Relaxed structures: Hg0.3125Cd0.25Mg0.4375S0.6875Se0.3125/Hg0.25Mg0.75Se on Hg0.25Mg0.75Se(001)

Each layer is strained to the substrate's lattice, and an alloy is one quasirandom cell.

Bulk Hg0.3125Cd0.25Mg0.4375S0.6875Se0.3125, strained in its (001) plane (4 Cd, 5 Hg, 7 Mg, 11 S and 5 Se atoms), relaxed in r2SCAN+rVV10:
32
Lattice="8.4726 0 0 0 8.4726 0 0 0 11.3142" pbc="T T T"
Hg 4.249 0.014 0.741
Cd 8.451 0.104 0.755
Mg 8.467 4.143 0.808
Hg 4.256 4.219 0.798
S 2.052 4.15 2.136
S 6.366 0.018 2.229
S 2.101 0.067 2.174
S 6.436 4.229 2.185
Mg 2.153 2.123 3.519
Mg 6.324 2.142 3.481
Cd 2.007 6.333 3.471
Mg 6.448 6.346 3.455
S 4.246 2.154 4.767
Se 4.279 6.326 4.817
Se 8.466 2.134 4.912
S 8.393 6.32 4.968
Hg 4.27 0.074 6.27
Mg 8.464 8.416 6.252
Hg 4.243 4.171 6.37
Mg 8.445 4.268 6.364
Se 2.063 0.011 7.75
S 2.046 4.221 7.718
Se 6.432 0.085 7.807
S 6.41 4.143 7.768
Cd 2.18 6.285 9.192
Hg 6.354 6.287 9.182
Cd 2.077 2.185 9.255
Mg 6.351 2.203 9.266
S 4.269 2.139 10.578
S 8.393 2.206 10.643
Se 0.041 6.295 10.746
S 4.247 6.333 10.654

A superlattice of the two layers (6 Cd, 14 Hg, 28 Mg, 17 S and 31 Se atoms), relaxed in r2SCAN:
96
Lattice="8.4726 0 0 0 8.4726 0 0 0 34.9382" pbc="T T T"
Cd 8.459 0.03 0.721
Mg 0.002 4.209 0.733
Hg 4.277 4.236 0.815
Hg 4.269 8.46 0.805
S 2.038 4.172 2.104
S 2.087 0.045 2.177
S 6.481 4.229 2.183
S 6.409 8.468 2.262
Mg 2.147 2.133 3.481
Mg 6.352 2.137 3.487
Cd 2.014 6.321 3.503
Mg 6.462 6.325 3.48
S 4.247 2.157 4.742
Se 4.292 6.32 4.837
Se 0.015 2.142 4.922
S 8.4 6.315 4.997
Hg 4.271 0.089 6.275
Mg 8.461 8.423 6.254
Hg 4.255 4.155 6.385
Mg 8.462 4.267 6.386
S 2.055 4.22 7.741
Se 2.058 0.011 7.758
Se 6.438 0.093 7.819
S 6.428 4.135 7.791
Cd 2.167 6.29 9.215
Hg 6.378 6.292 9.198
Cd 2.066 2.179 9.276
Mg 6.369 2.2 9.299
S 4.274 2.137 10.581
S 8.397 2.206 10.697
S 4.253 6.337 10.659
Se 0.043 6.289 10.803
Hg 4.249 0.016 12.06
Cd 8.459 0.103 12.136
Hg 4.252 4.22 12.109
Mg 8.463 4.136 12.193
S 2.128 0.073 13.537
S 2.078 4.145 13.497
S 6.403 4.214 13.541
S 6.346 0.02 13.58
Mg 6.266 2.127 14.841
Cd 2.076 6.337 14.841
Mg 6.389 6.345 14.793
Mg 2.208 2.122 14.878
Se 8.458 2.206 16.174
S 8.388 6.286 16.214
S 4.251 2.128 16.259
Se 4.3 6.341 16.281
Mg 4.26 0.068 17.614
Hg 8.404 8.454 17.64
Mg 4.269 4.167 17.656
Mg 8.426 4.304 17.659
Se 2.111 4.238 19.039
Se 2.164 0 19.091
Se 6.254 0.016 19.226
Se 6.349 4.227 19.169
Mg 6.342 6.342 20.623
Hg 2.105 2.134 20.684
Mg 6.361 2.137 20.66
Hg 2.141 6.338 20.689
Se 4.308 2.125 22.21
Se 8.395 2.122 22.223
Se 4.329 6.354 22.209
Se 8.388 6.356 22.178
Mg 4.252 0.002 23.647
Mg 4.25 4.239 23.647
Mg 8.45 8.462 23.649
Mg 8.446 4.252 23.65
Se 6.342 4.238 25.133
Se 2.118 4.326 25.058
Se 2.117 8.4 25.071
Se 6.349 8.467 25.14
Hg 2.14 2.132 26.597
Mg 6.333 2.118 26.574
Mg 2.128 6.358 26.629
Mg 6.329 6.351 26.594
Se 8.451 6.269 28.03
Se 8.393 2.188 28.089
Se 4.241 6.354 28.096
Se 4.318 2.117 28.162
Mg 8.434 4.249 29.608
Mg 4.271 4.256 29.587
Mg 4.252 8.451 29.579
Hg 8.398 8.451 29.576
Se 2.119 4.242 30.977
Se 2.149 8.459 31.046
Se 6.349 4.247 31.11
Se 6.256 8.454 31.185
Hg 2.127 2.135 32.618
Mg 6.359 2.133 32.578
Hg 2.091 6.331 32.648
Mg 6.37 6.33 32.615
Se 4.314 2.116 34.131
Se 8.396 2.173 34.125
Se 4.3 6.344 34.135
Se 8.394 6.301 34.185
